Relaxed point defects in Ti4CN3 (Pm-3m)

Each is one defect in a periodic cell, named by the atoms that it adds and removes. Nearby atoms may have rearranged, and its site needn't be the most stable one. Unless it was free, the lattice is the bulk crystal's, which may come from another functional.

Sr in place of one Ti atom (C9N27SrTi35), relaxed in r2SCAN:
72
Lattice="0 -4.254 -8.508 -8.508 0 4.254 -4.254 8.508 0" pbc="T T T"
N -4.25 -4.252 -6.38
Ti -4.25 -2.119 -6.372
C -2.119 -2.129 -6.384
Ti -6.377 0.002 -6.38
N -4.254 -0.006 -6.374
Ti -2.132 0.001 -6.374
C -6.374 2.131 -6.382
Ti -4.248 2.095 -6.34
Ti -6.409 4.255 -6.348
N -4.246 4.252 -6.186
Sr -8.504 -4.252 -4.253
Ti -6.343 -2.085 -4.255
Ti -2.129 -2.117 -4.253
N -8.5 -1.932 -4.258
N -10.632 0.002 -4.253
Ti -8.508 0.045 -4.257
N -6.373 0.013 -4.255
Ti -4.245 -0.004 -4.258
N -2.129 0.005 -4.261
Ti -10.6 2.098 -4.252
N -8.491 2.156 -4.253
Ti -8.461 4.261 -4.255
N -4.242 -2.12 -4.249
Ti -6.374 2.123 -4.249
N -4.249 2.124 -4.242
N -10.438 4.261 -4.249
N -6.35 4.256 -4.239
Ti -4.245 4.259 -4.209
N -8.505 0.016 -2.153
Ti -2.164 -0.001 -2.16
Ti -4.251 6.351 -2.157
Ti -8.504 -2.093 -2.095
C -6.38 -2.127 -2.13
Ti -4.251 -2.125 -2.125
Ti -6.371 0.006 -2.13
N -4.261 0 -2.131
C -10.634 2.133 -2.128
Ti -8.501 2.133 -2.119
C -6.378 2.129 -2.126
Ti -4.254 2.125 -2.132
C -2.121 2.125 -2.124
N -4.25 4.242 -2.098
Ti -10.592 4.258 -2.091
N -8.493 4.258 -2.122
Ti -6.384 4.252 -2.122
C -6.375 6.385 -2.122
N -8.505 -2.125 0.001
Ti -8.509 -0.001 -0.042
N -6.405 0.002 -0.012
Ti -4.294 -0.003 0.004
N -2.317 -0.003 -0.003
Ti -10.632 2.129 0.001
N -8.507 2.133 -0.01
Ti -6.381 2.135 -0.002
N -4.264 2.102 0.001
Ti -2.155 2.16 0.001
N -6.382 4.245 0.003
Ti -4.247 4.212 0.007
N -10.626 4.252 0.009
Ti -8.511 4.261 0.006
N -4.255 6.189 0.006
Ti -6.412 6.343 0.004
Ti -10.626 6.375 0.002
N -8.512 6.377 -0.002
N -8.51 0.006 1.935
Ti -6.346 0.002 2.097
C -6.381 2.127 2.13
Ti -8.507 2.164 2.089
Ti -10.624 4.257 2.123
N -8.501 4.264 2.123
C -10.636 6.387 2.133
Ti -8.505 6.377 2.12

Sr in place of one C atom (C8N27SrTi36), relaxed in r2SCAN:
72
Lattice="0 -4.254 -8.508 -8.508 0 4.254 -4.254 8.508 0" pbc="T T T"
N -2.129 -0.019 -8.496
Ti -4.256 -2.14 -6.438
C -2.236 -2.146 -6.388
N -4.272 -0.009 -6.385
Ti -2.181 -0.004 -6.365
C -6.379 2.13 -6.379
Ti -4.291 2.09 -6.375
Ti -6.431 4.215 -6.365
N -4.223 4.282 -6.376
Ti -6.403 -2.109 -4.629
Ti -2.124 -2.125 -4.253
N -4.251 2.129 -4.253
Ti -6.393 2.182 -4.294
N -6.38 4.273 -4.256
Ti -4.223 4.278 -4.274
Ti -8.483 -4.232 -4.225
N -8.478 -2.129 -4.226
N -4.317 -2.12 -4.206
Ti -8.484 -0.025 -4.23
N -6.381 -0.026 -4.226
Ti -4.278 -0.02 -4.232
N -2.121 -0.015 -4.249
Ti -10.616 2.071 -4.248
N -8.501 2.132 -4.236
Ti -2.108 2.076 -4.212
N -10.637 4.302 -4.187
Ti -8.541 4.292 -4.217
Ti -6.361 0.378 -2.15
Ti -8.881 -2.151 -2.143
Sr -6.377 -2.125 -2.126
N -8.458 -0.064 -2.132
N -4.277 -0.024 -2.129
Ti -2.071 0.043 -2.141
C -10.64 2.017 -2.105
Ti -8.505 2.128 -2.126
C -2.123 2.128 -2.127
C -6.37 2.242 -2.146
Ti -4.21 2.168 -2.13
Ti -10.649 3.879 -2.101
N -8.552 4.323 -2.12
Ti -6.319 4.261 -2.141
N -4.23 4.267 -2.12
Ti -8.128 6.409 -2.109
C -6.265 6.404 -2.118
Ti -4.245 6.398 -2.068
N -6.372 -0.044 -0.065
N -8.438 -2.131 -0.045
Ti -8.468 -0.034 -0.035
Ti -4.272 -0.019 -0.026
N -2.124 0.002 0.001
N -8.508 2.126 -0.016
N -4.261 2.135 -0.02
Ti -2.163 2.124 -0.039
Ti -6.393 2.187 -0.004
N -10.628 4.283 -0.025
Ti -8.525 4.283 -0.021
N -6.372 4.277 -0.009
Ti -4.251 4.256 0.002
N -8.53 6.387 -0.026
Ti -6.339 6.388 0.042
N -4.24 6.377 0.022
Ti -10.606 6.367 0.378
C -6.398 2.137 2.016
N -8.487 0.006 2.126
Ti -6.377 0.002 2.128
N -4.267 -0.002 2.131
Ti -8.546 2.114 2.075
N -8.505 4.256 2.128
Ti -6.383 4.296 2.089
Ti -10.627 4.216 2.167
C -10.611 6.375 2.241
Ti -8.464 6.398 2.181

Sr in place of one N atom (C9N26SrTi36), relaxed in r2SCAN:
72
Lattice="0 -4.254 -8.508 -8.508 0 4.254 -4.254 8.508 0" pbc="T T T"
C -2.127 -2.141 -6.378
N -4.254 0 -6.381
C -6.381 2.141 -6.384
Ti -4.228 2.151 -6.412
N -4.186 4.249 -6.435
Ti -6.381 4.254 -6.381
Ti -4.28 -2.151 -6.349
Ti -2.108 -0.041 -6.321
N -8.576 4.259 -6.327
N -8.463 -2.197 -4.258
N -4.292 -2.162 -4.258
Ti -2.063 -2.089 -4.263
Ti -6.378 -1.717 -4.27
Ti -8.508 0 -4.254
Ti -4.207 0.037 -4.263
N -6.371 0.135 -4.272
Ti -6.319 2.125 -4.263
N -4.222 2.137 -4.251
Sr -10.635 4.254 -4.254
Ti -8.078 4.281 -4.253
N -2.131 0 -4.249
Ti -10.638 1.717 -4.238
Ti -2.11 2.07 -4.224
N -8.553 2.197 -4.25
N -6.222 4.269 -4.245
Ti -4.256 4.273 -4.198
Ti -8.483 -2.169 -2.177
C -6.377 -2.166 -2.187
Ti -4.27 -2.148 -2.174
N -4.267 0.006 -2.153
Ti -2.168 -0.009 -2.168
C -10.629 2.162 -2.16
Ti -8.524 2.164 -2.165
N -8.538 4.259 -2.167
N -8.514 0 -2.148
Ti -6.403 0.037 -2.104
C -6.379 2.145 -2.136
Ti -4.254 2.127 -2.127
C -2.129 2.109 -2.118
N -4.241 4.248 -2.101
Ti -6.34 4.263 -2.086
C -6.381 6.381 -2.127
Ti -4.238 6.402 -2.08
Ti -10.604 4.249 -1.72
Ti -8.557 -0.023 -0.055
N -6.401 0.01 -0.132
Ti -4.252 -0.019 -0.056
N -8.479 -2.12 -0.001
N -2.286 -0.015 -0.009
Ti -0.43 -0.027 -0.001
N -8.508 2.127 0
N -4.286 2.117 -0.003
Ti -2.189 2.129 0.009
Ti -6.398 2.184 -0.03
N -2.137 4.119 0.018
Ti -4.301 4.217 0.009
N -6.377 4.254 -0.005
Ti -6.445 6.343 0.009
Ti -10.635 6.381 0
N -8.537 6.374 0.001
N -4.216 6.416 0.004
N -10.615 4.244 0.132
Ti -8.459 4.277 0.055
Ti -6.412 0.005 1.72
Ti -10.613 4.217 2.104
N -8.502 4.254 2.148
Ti -6.4 4.295 2.067
N -8.478 -0.005 2.167
Ti -8.492 2.09 2.165
C -6.387 2.092 2.16
C -10.639 6.42 2.187
Ti -8.533 6.423 2.177

As in place of one Ti atom (AsC9N27Ti35), relaxed in r2SCAN:
72
Lattice="0 -4.254 -8.508 -8.508 0 4.254 -4.254 8.508 0" pbc="T T T"
N -2.127 -0.003 -8.506
Ti -4.276 -2.122 -6.38
C -2.097 -2.128 -6.381
Ti -6.381 0.002 -6.37
N -4.256 -0.008 -6.388
Ti -2.152 0.019 -6.38
C -6.378 2.124 -6.38
Ti -4.257 2.093 -6.388
Ti -6.41 4.234 -6.364
N -4.255 4.273 -6.382
Ti -6.347 -2.129 -4.271
N -4.254 -2.127 -4.254
Ti -8.525 0.026 -4.288
N -6.384 -0.001 -4.254
N -2.125 -0.003 -4.257
Ti -10.629 2.131 -4.253
Ti -6.381 2.127 -4.254
N -4.258 2.129 -4.261
Ti -2.133 2.123 -4.255
Ti -8.518 4.238 -4.263
N -10.637 4.257 -4.251
N -6.378 4.255 -4.254
N -8.507 -2.124 -4.233
Ti -2.161 -2.125 -4.237
Ti -4.244 0.016 -4.245
N -8.504 2.125 -4.247
Ti -4.237 4.228 -4.22
As -8.508 -2.127 -2.127
C -6.411 -2.126 -2.127
N -8.507 -0.019 -2.126
Ti -6.352 0.02 -2.144
N -4.255 -0.006 -2.121
Ti -2.136 0.002 -2.136
C -10.635 2.127 -2.127
C -6.384 2.13 -2.128
Ti -4.256 2.124 -2.13
C -2.123 2.128 -2.129
Ti -8.505 2.161 -2.12
Ti -10.61 4.235 -2.128
N -8.506 4.262 -2.12
Ti -6.381 4.252 -2.138
N -4.255 4.257 -2.122
Ti -8.486 6.376 -2.128
C -6.383 6.38 -2.123
Ti -4.259 6.387 -2.09
N -8.509 -2.13 -0.021
Ti -8.512 0.024 0.037
N -6.382 0.001 -0.004
Ti -4.254 0 0
N -2.126 -0.001 0.004
N -8.504 2.132 -0.008
Ti -6.367 2.116 -0.003
N -4.256 2.132 0.003
Ti -2.161 2.113 -0.019
Ti -8.523 4.246 0.018
N -10.635 4.257 -0.002
N -6.381 4.254 0
Ti -4.239 4.262 -0.018
Ti -10.601 6.395 0.019
N -8.506 6.376 -0.003
Ti -6.395 6.392 0.003
N -4.258 6.376 0.008
N -8.508 0 2.127
Ti -6.372 -0.002 2.136
N -4.253 0.006 2.121
Ti -8.503 2.121 2.09
C -6.379 2.128 2.123
Ti -10.635 4.254 2.127
N -8.507 4.251 2.122
C -10.639 6.38 2.129
Ti -8.506 6.384 2.13
Ti -12.758 8.484 4.217

As in place of one C atom (AsC8N27Ti36), relaxed in r2SCAN:
72
Lattice="0 -4.254 -8.508 -8.508 0 4.254 -4.254 8.508 0" pbc="T T T"
Ti -4.252 -2.128 -6.398
C -2.186 -2.138 -6.386
N -4.265 -0.003 -6.386
Ti -2.144 0.002 -6.38
C -6.381 2.127 -6.381
Ti -4.266 2.112 -6.38
Ti -6.396 4.237 -6.378
N -4.271 4.236 -6.381
Ti -6.384 -2.128 -4.449
N -8.526 -2.127 -4.271
N -4.246 -2.127 -4.269
Ti -2.127 -2.127 -4.254
Ti -8.507 -0.004 -4.252
N -6.381 0.017 -4.272
Ti -4.258 -0.002 -4.253
N -2.129 -0.005 -4.25
Ti -10.634 2.11 -4.256
Ti -6.384 2.142 -4.271
N -4.254 2.127 -4.254
N -10.635 4.239 -4.262
Ti -8.512 4.258 -4.25
N -6.379 4.259 -4.258
Ti -4.25 4.256 -4.255
N -8.504 2.125 -4.249
Ti -2.124 2.112 -4.237
Ti -12.76 4.255 -4.25
N -4.262 6.381 -4.239
Ti -8.703 -2.13 -2.126
As -6.381 -2.127 -2.127
N -8.523 0.008 -2.127
N -4.237 0.018 -2.127
Ti -2.112 0.017 -2.13
Ti -6.382 0.195 -2.13
C -10.64 2.068 -2.116
Ti -8.508 2.127 -2.127
Ti -4.242 2.142 -2.128
C -2.127 2.127 -2.127
C -6.376 2.186 -2.138
Ti -10.634 4.059 -2.124
N -8.493 4.246 -2.127
Ti -6.364 4.252 -2.128
N -4.243 4.257 -2.122
Ti -8.313 6.384 -2.128
C -6.322 6.392 -2.122
Ti -4.256 6.382 -2.11
Ti -8.504 -0.004 -0.004
N -6.381 0.015 0.008
Ti -4.256 -0.001 -0.004
N -2.127 0 0
N -8.512 2.129 -0.005
Ti -6.382 2.144 0.002
N -4.257 2.132 -0.011
Ti -2.142 2.126 -0.012
N -10.635 4.237 0.018
N -2.132 4.243 0.003
Ti -8.509 4.258 -0.002
N -6.376 4.265 -0.003
Ti -4.254 4.254 0
N -8.49 6.381 0.017
Ti -6.366 6.382 0.012
N -4.251 6.376 0.011
Ti -10.632 6.382 0.195
N -8.503 0.004 2.129
Ti -6.381 0 2.127
Ti -8.525 2.124 2.112
C -6.392 2.132 2.068
Ti -10.634 4.242 2.142
N -8.508 4.254 2.127
Ti -6.382 4.266 2.112
Ti -8.491 6.384 2.142
N -8.513 8.504 2.125
C -10.624 6.376 2.186

As in place of one N atom (AsC9N26Ti36), relaxed in r2SCAN:
72
Lattice="0 -4.254 -8.508 -8.508 0 4.254 -4.254 8.508 0" pbc="T T T"
Ti -4.254 -2.127 -6.38
C -2.129 -2.13 -6.379
N -4.254 0 -6.381
Ti -2.118 -0.012 -6.353
C -6.379 2.13 -6.383
Ti -4.254 2.127 -6.382
Ti -6.381 4.254 -6.381
N -4.26 4.253 -6.362
N -8.525 -2.118 -4.254
N -4.238 -2.105 -4.255
Ti -2.105 -2.105 -4.255
Ti -6.392 -1.925 -4.256
Ti -8.508 0 -4.254
Ti -4.229 0.012 -4.267
N -2.133 0.002 -4.251
N -6.368 0.063 -4.261
Ti -10.624 1.925 -4.252
N -8.491 2.118 -4.254
Ti -6.369 2.107 -4.254
As -10.635 4.254 -4.254
Ti -8.293 4.26 -4.267
N -4.241 2.131 -4.249
Ti -2.115 2.106 -4.24
N -6.306 4.261 -4.245
Ti -4.283 4.262 -4.244
Ti -8.511 -2.132 -2.13
C -6.38 -2.112 -2.117
Ti -4.251 -2.125 -2.136
N -8.508 0.002 -2.135
Ti -6.389 0.015 -2.103
N -4.26 0.004 -2.139
Ti -2.139 0 -2.145
C -10.634 2.11 -2.109
Ti -8.504 2.133 -2.131
C -6.377 2.135 -2.129
Ti -4.254 2.127 -2.127
C -2.131 2.119 -2.125
N -4.248 4.25 -2.115
N -8.489 4.254 -2.109
Ti -6.369 4.254 -2.109
C -6.381 6.381 -2.127
Ti -4.257 6.379 -2.118
Ti -10.624 4.252 -1.925
N -6.388 0.005 -0.062
Ti -8.543 -0.007 -0.023
Ti -4.225 -0.008 -0.01
N -2.202 -0.007 -0.009
Ti -0.215 -0.006 0.013
N -8.508 2.127 0
Ti -6.393 2.148 -0.014
N -4.267 2.123 -0.005
Ti -2.139 2.147 0
Ti -4.279 4.242 0.013
N -2.14 4.191 0.007
Ti -8.473 4.261 0.023
N -6.375 4.252 -0.003
N -12.752 6.383 0.002
Ti -10.635 6.381 0
N -8.518 6.379 -0.002
Ti -6.403 6.359 0.001
N -4.27 6.359 0.001
N -10.628 4.249 0.062
Ti -6.392 0.002 1.925
N -8.527 0 2.109
N -4.248 0.001 2.108
Ti -8.512 2.121 2.131
C -6.382 2.144 2.109
Ti -10.627 4.239 2.103
N -8.508 4.252 2.135
Ti -6.39 4.266 2.099
C -10.636 6.366 2.117
Ti -8.505 6.386 2.13

Sn in place of one Ti atom (C9N27SnTi35), relaxed in r2SCAN:
72
Lattice="0 -4.254 -8.508 -8.508 0 4.254 -4.254 8.508 0" pbc="T T T"
N -4.251 -4.252 -6.38
Ti -4.249 -2.102 -6.371
C -2.122 -2.126 -6.381
Ti -6.378 0.002 -6.38
N -4.257 0.007 -6.387
Ti -2.131 0.001 -6.357
C -6.377 2.129 -6.38
N -4.25 4.253 -6.359
Ti -4.25 2.089 -6.328
Ti -6.434 4.256 -6.343
Sn -8.504 -4.252 -4.253
N -8.501 -2.104 -4.254
Ti -6.338 -2.073 -4.253
Ti -2.147 -2.117 -4.254
N -10.632 0.002 -4.253
Ti -8.525 0.036 -4.25
Ti -4.239 -0.01 -4.265
Ti -10.595 2.073 -4.253
Ti -6.39 2.107 -4.251
N -4.254 2.134 -4.251
Ti -8.47 4.253 -4.273
N -4.255 -2.132 -4.246
N -6.382 0.004 -4.25
N -2.116 0.009 -4.248
N -8.5 2.138 -4.248
N -10.611 4.257 -4.25
N -6.368 4.251 -4.248
Ti -4.253 4.277 -4.219
Ti -2.175 0.001 -2.165
Ti -4.251 6.346 -2.182
Ti -8.504 -2.088 -2.07
C -6.377 -2.126 -2.127
Ti -4.25 -2.125 -2.126
N -8.5 0.007 -2.135
Ti -6.355 0.004 -2.113
N -4.253 0.005 -2.121
C -10.632 2.13 -2.125
Ti -8.503 2.116 -2.104
C -6.378 2.129 -2.126
Ti -4.253 2.142 -2.148
C -2.123 2.128 -2.126
Ti -10.58 4.256 -2.086
N -8.503 4.253 -2.13
Ti -6.4 4.254 -2.138
N -4.256 4.251 -2.117
C -6.378 6.383 -2.125
N -8.505 -2.125 0.001
Ti -8.502 -0.018 -0.033
N -6.387 0.007 -0.004
Ti -4.285 0.004 0.022
N -2.144 0.001 -0.002
Ti -10.632 2.129 0.001
N -8.502 2.125 -0.001
N -4.256 2.12 -0.004
Ti -6.365 2.151 -0.001
Ti -2.161 2.185 0.001
N -10.639 4.249 -0.003
Ti -4.23 4.222 -0.001
Ti -8.516 4.268 0.013
N -6.373 4.254 -0.002
Ti -6.417 6.331 0.002
Ti -10.608 6.375 0.003
N -8.5 6.39 -0.005
N -4.254 6.362 0.002
N -8.505 0.005 2.107
Ti -6.321 0.002 2.091
C -6.378 2.129 2.129
Ti -8.505 2.168 2.076
Ti -10.623 4.257 2.105
N -8.498 4.251 2.136
C -10.633 6.384 2.129
Ti -8.506 6.36 2.12

Sn in place of one C atom (C8N27SnTi36), relaxed in r2SCAN:
72
Lattice="0 -4.254 -8.508 -8.508 0 4.254 -4.254 8.508 0" pbc="T T T"
Ti -4.258 -2.128 -6.406
C -2.213 -2.142 -6.388
N -4.269 -0.004 -6.383
Ti -2.152 -0.004 -6.38
C -6.381 2.127 -6.381
Ti -4.273 2.107 -6.382
Ti -6.399 4.231 -6.38
N -4.28 4.227 -6.379
Ti -6.387 -2.121 -4.517
N -8.535 -2.129 -4.28
N -4.243 -2.126 -4.274
Ti -2.127 -2.127 -4.254
N -6.383 0.026 -4.281
Ti -4.263 -0.008 -4.251
Ti -6.382 2.145 -4.277
N -4.254 2.127 -4.254
N -10.636 4.234 -4.265
N -6.381 4.26 -4.26
Ti -4.245 4.262 -4.257
Ti -8.505 -0.009 -4.246
N -2.127 -0.006 -4.248
Ti -10.634 2.102 -4.25
N -8.502 2.127 -4.248
Ti -2.126 2.109 -4.231
Ti -12.754 4.257 -4.245
Ti -8.519 4.265 -4.243
N -4.265 6.38 -4.234
Ti -8.771 -2.133 -2.133
Sn -6.381 -2.127 -2.127
N -8.528 0.011 -2.128
N -4.228 0.027 -2.129
Ti -2.109 0.023 -2.128
Ti -6.375 0.263 -2.133
C -10.642 2.041 -2.112
Ti -8.508 2.127 -2.127
Ti -4.235 2.147 -2.126
C -2.127 2.127 -2.127
C -6.374 2.213 -2.142
Ti -10.641 3.991 -2.121
N -8.488 4.243 -2.126
Ti -6.356 4.258 -2.128
N -4.239 4.258 -2.125
Ti -8.245 6.387 -2.121
C -6.295 6.396 -2.12
Ti -4.25 6.382 -2.102
Ti -8.497 -0.011 -0.011
N -6.38 0.02 0.011
Ti -4.262 -0.003 -0.009
N -2.127 0 0
N -8.514 2.127 -0.006
N -4.258 2.129 -0.015
Ti -2.147 2.128 -0.019
Ti -6.382 2.152 -0.004
N -10.633 4.228 0.027
N -2.129 4.239 0.004
Ti -8.511 4.263 -0.008
N -6.379 4.269 -0.004
Ti -4.254 4.254 0
N -8.481 6.383 0.026
Ti -6.361 6.38 0.019
N -4.25 6.379 0.015
Ti -10.629 6.375 0.263
C -6.396 2.134 2.041
N -8.502 0.006 2.127
Ti -6.381 0 2.127
Ti -8.531 2.126 2.109
Ti -10.636 4.235 2.147
N -8.508 4.254 2.127
Ti -6.38 4.273 2.107
Ti -8.485 6.382 2.145
N -8.514 8.502 2.127
C -10.62 6.374 2.213

Sn in place of one N atom (C9N26SnTi36), relaxed in r2SCAN:
72
Lattice="0 -4.254 -8.508 -8.508 0 4.254 -4.254 8.508 0" pbc="T T T"
Ti -4.251 -2.129 -6.379
C -2.129 -2.131 -6.377
N -4.254 0 -6.381
Ti -2.119 -0.013 -6.35
C -6.379 2.131 -6.385
Ti -4.257 2.129 -6.383
Ti -6.381 4.254 -6.381
N -4.264 4.252 -6.356
N -8.531 -2.112 -4.254
N -4.227 -2.094 -4.256
Ti -2.1 -2.101 -4.255
Ti -6.386 -1.852 -4.259
Ti -8.508 0 -4.254
Ti -4.222 0.02 -4.261
N -2.132 0.001 -4.252
N -6.366 0.092 -4.265
N -8.485 2.112 -4.254
Ti -6.359 2.118 -4.256
Sn -10.635 4.254 -4.254
Ti -8.22 4.262 -4.254
Ti -10.63 1.852 -4.249
N -4.236 2.132 -4.25
Ti -2.115 2.1 -4.238
N -6.27 4.265 -4.244
Ti -4.274 4.257 -4.23
Ti -2.146 -0.001 -2.151
Ti -8.513 -2.136 -2.136
C -6.38 -2.115 -2.119
Ti -4.247 -2.125 -2.138
N -8.511 0.001 -2.135
Ti -6.392 0.018 -2.112
N -4.262 0.004 -2.144
C -10.633 2.11 -2.108
Ti -8.5 2.134 -2.137
C -6.377 2.136 -2.129
Ti -4.254 2.127 -2.127
C -2.131 2.118 -2.125
N -8.479 4.255 -2.098
Ti -6.362 4.255 -2.103
N -4.246 4.25 -2.11
C -6.381 6.381 -2.127
Ti -4.261 6.379 -2.116
Ti -10.625 4.249 -1.85
N -6.396 0.006 -0.092
N -8.496 -2.122 0.001
Ti -8.548 0 -0.025
Ti -4.234 -0.003 -0.024
N -2.238 -0.011 -0.01
Ti -0.288 -0.008 0
N -8.508 2.127 0
N -4.272 2.122 -0.004
Ti -2.149 2.136 0.002
Ti -6.393 2.154 -0.016
Ti -4.286 4.234 0.007
N -2.142 4.162 0.011
Ti -8.468 4.254 0.025
N -6.376 4.253 -0.002
N -4.281 6.348 0.002
Ti -10.635 6.381 0
N -8.52 6.376 -0.001
Ti -6.408 6.355 0.001
N -10.62 4.248 0.092
Ti -6.391 0.005 1.85
N -8.537 -0.001 2.098
N -4.244 0.002 2.102
Ti -8.516 2.12 2.137
C -6.383 2.144 2.108
Ti -10.624 4.236 2.112
N -8.505 4.253 2.135
Ti -6.389 4.267 2.096
C -10.636 6.369 2.119
Ti -8.503 6.39 2.136

W in place of one Ti atom (C9N27Ti35W), relaxed in r2SCAN:
72
Lattice="0 -4.254 -8.508 -8.508 0 4.254 -4.254 8.508 0" pbc="T T T"
Ti -4.236 -2.122 -6.384
C -2.131 -2.126 -6.38
Ti -6.378 0.002 -6.381
N -4.25 0.01 -6.38
Ti -2.122 0.007 -6.379
C -6.38 2.128 -6.38
Ti -4.251 2.128 -6.383
N -4.251 4.236 -6.379
N -8.504 4.254 -6.379
Ti -6.379 4.251 -6.379
N -8.504 -2.125 -4.273
Ti -6.371 -2.125 -4.258
N -4.251 -2.125 -4.253
Ti -8.505 0.004 -4.259
N -6.38 -0.002 -4.25
Ti -4.25 0.004 -4.25
N -2.12 -0.002 -4.256
Ti -10.628 2.13 -4.252
N -8.504 2.129 -4.255
Ti -6.378 2.129 -4.253
N -4.251 2.129 -4.251
Ti -8.505 4.255 -4.255
N -6.375 4.26 -4.255
Ti -2.129 -2.125 -4.247
N -10.628 -0.001 -4.25
N -10.635 4.26 -4.249
Ti -4.251 4.253 -4.246
N -4.252 6.382 -4.232
W -8.504 -2.125 -2.126
C -6.37 -2.125 -2.126
Ti -4.265 -2.127 -2.121
N -8.504 0.023 -2.127
Ti -6.376 0.007 -2.126
N -4.251 0.004 -2.126
Ti -2.123 0.001 -2.127
C -10.632 2.129 -2.126
Ti -8.504 2.13 -2.123
C -6.375 2.131 -2.126
Ti -4.251 2.129 -2.123
C -2.126 2.128 -2.127
N -8.505 4.248 -2.126
Ti -10.632 4.251 -2.126
Ti -6.377 4.256 -2.124
N -4.251 4.254 -2.126
C -6.383 6.383 -2.124
Ti -4.251 6.38 -2.125
Ti -8.504 0.002 0.005
N -6.381 -0.001 -0.002
Ti -4.251 0.002 0.001
N -2.12 0.005 0.004
Ti -10.634 2.128 0
N -8.503 2.129 0.008
Ti -6.375 2.13 0.001
N -4.25 2.128 -0.001
Ti -2.126 2.128 -0.003
N -10.635 4.259 -0.002
Ti -8.506 4.259 0.005
N -6.377 4.256 0.001
Ti -4.249 4.254 -0.002
Ti -10.629 6.383 0.005
N -8.505 6.384 0.004
Ti -6.38 6.382 0.002
N -4.252 6.383 -0.006
N -8.505 0.002 2.128
Ti -6.378 0.002 2.13
Ti -8.504 2.132 2.128
C -6.372 2.129 2.127
Ti -10.631 4.256 2.128
N -8.504 4.257 2.128
C -10.629 6.384 2.13
Ti -8.504 6.382 2.126
Ti -8.505 0.001 4.251

W in place of one C atom (C8N27Ti36W), relaxed in r2SCAN:
72
Lattice="0 -4.254 -8.508 -8.508 0 4.254 -4.254 8.508 0" pbc="T T T"
N -2.149 -0.009 -8.477
Ti -4.262 -2.146 -6.392
C -2.107 -2.125 -6.399
N -4.262 -0.002 -6.387
Ti -2.122 0 -6.39
C -6.396 2.132 -6.415
Ti -4.258 2.133 -6.39
Ti -6.378 4.252 -6.414
N -4.241 4.267 -6.38
Ti -6.376 -2.121 -4.261
N -4.202 -2.14 -4.339
Ti -2.041 -2.142 -4.321
Ti -8.55 -0.013 -4.317
Ti -4.253 0.016 -4.267
N -2.127 -0.013 -4.263
N -6.406 0.055 -4.342
N -8.524 2.13 -4.269
N -4.26 2.101 -4.264
Ti -6.379 2.21 -4.333
Ti -8.502 4.223 -4.329
Ti -4.286 4.184 -4.257
N -6.371 4.266 -4.288
Ti -8.497 -4.212 -4.242
N -8.5 -2.113 -4.247
Ti -10.647 2.145 -4.214
Ti -2.136 2.125 -4.239
N -10.629 4.27 -4.236
N -4.29 6.354 -4.202
Ti -6.623 0.328 -2.382
Ti -8.184 6.162 -2.377
N -4.312 -0.071 -2.157
N -8.582 0.057 -2.159
N -8.461 4.215 -2.159
Ti -8.488 -2.119 -2.127
Ti -2.104 -0.009 -2.135
C -10.648 2.148 -2.102
Ti -4.261 2.118 -2.133
C -2.135 2.092 -2.115
Ti -8.568 2.21 -2.13
C -6.387 2.242 -2.143
Ti -6.296 4.236 -2.127
N -4.236 4.235 -2.097
Ti -10.632 4.271 -2.116
C -6.262 6.386 -2.131
Ti -4.262 6.392 -2.024
W -5.897 -1.627 -1.633
N -6.404 -0.06 -0.059
N -8.574 6.355 -0.06
Ti -8.493 0.034 0.014
Ti -4.27 0.013 -0.002
N -2.131 -0.015 -0.013
N -8.516 2.125 -0.004
Ti -6.387 2.147 -0.013
N -4.261 2.109 -0.011
Ti -2.128 2.097 -0.001
Ti -8.495 4.236 0.032
Ti -4.268 4.203 0.021
N -6.379 4.257 -0.006
Ti -6.372 6.378 -0.001
N -4.257 6.378 0.033
N -10.659 4.172 0.061
Ti -10.85 6.127 0.337
N -8.503 -0.006 2.14
Ti -6.391 -0.009 2.147
N -4.261 -0.009 2.09
Ti -8.506 2.1 2.121
C -6.377 2.12 2.124
N -8.518 4.246 2.112
Ti -6.394 4.255 2.12
Ti -8.523 6.392 2.138
Ti -10.64 4.177 2.223
C -10.628 6.367 2.267

W in place of one N atom (C9N26Ti36W), relaxed in r2SCAN:
72
Lattice="0 -4.254 -8.508 -8.508 0 4.254 -4.254 8.508 0" pbc="T T T"
N -2.148 0.006 -8.489
Ti -6.304 4.25 -6.471
Ti -4.26 -2.107 -6.389
C -2.133 -2.139 -6.385
N -4.262 -0.02 -6.388
Ti -2.134 -0.012 -6.379
C -6.372 2.132 -6.408
Ti -4.272 2.061 -6.387
N -4.3 4.227 -6.33
Ti -8.143 4.014 -4.535
Ti -6.645 -1.769 -4.433
N -4.285 -2.184 -4.276
N -8.594 -2.073 -4.286
Ti -2.109 -2.117 -4.252
Ti -4.257 -0.008 -4.258
N -6.378 0.13 -4.27
N -8.464 2.08 -4.284
Ti -6.302 2.087 -4.25
Ti -12.712 4.253 -4.254
N -2.133 -0.033 -4.241
Ti -8.583 0.082 -4.249
Ti -2.136 2.024 -4.197
Ti -10.634 2.129 -4.243
N -4.24 2.111 -4.227
N -6.239 4.266 -4.243
Ti -4.287 4.267 -4.157
N -4.251 6.376 -4.245
W -10.103 4.747 -3.767
C -6.403 -2.202 -2.208
N -8.55 4.236 -2.169
Ti -8.517 -2.106 -2.116
Ti -4.252 -2.127 -2.129
N -8.52 0.001 -2.131
Ti -6.389 0.004 -2.128
N -4.261 -0.015 -2.139
Ti -2.132 -0.019 -2.113
C -10.658 2.069 -2.076
Ti -8.52 2.133 -2.094
C -6.386 2.122 -2.133
Ti -4.253 2.094 -2.105
C -2.144 2.115 -2.108
Ti -6.367 4.25 -2.107
N -4.253 4.249 -2.092
C -6.38 6.372 -2.136
Ti -4.244 6.406 -2.11
Ti -10.867 4.081 -1.759
Ti -8.501 -0.031 -0.015
N -6.384 -0.003 -0.011
Ti -4.276 -0.031 -0.015
N -2.112 0.003 -0.02
N -8.521 2.121 -0.011
Ti -6.392 2.114 -0.015
N -4.268 2.119 -0.003
Ti -2.128 2.115 -0.006
Ti -8.51 4.278 0.009
N -6.388 4.254 -0.03
Ti -4.26 4.265 -0.004
Ti -10.641 6.399 0.008
N -8.516 6.371 -0.034
Ti -6.382 6.385 -0.026
N -4.246 6.388 0.003
N -10.622 4.239 0.157
N -4.213 -0.015 2.025
Ti -6.383 4.298 2.029
N -8.505 0.011 2.125
Ti -6.379 0.015 2.106
Ti -8.55 2.129 2.063
C -6.409 2.17 2.064
N -8.527 4.256 2.114
Ti -8.504 6.34 2.052
C -10.632 6.392 2.13
Ti -10.648 4.26 2.152
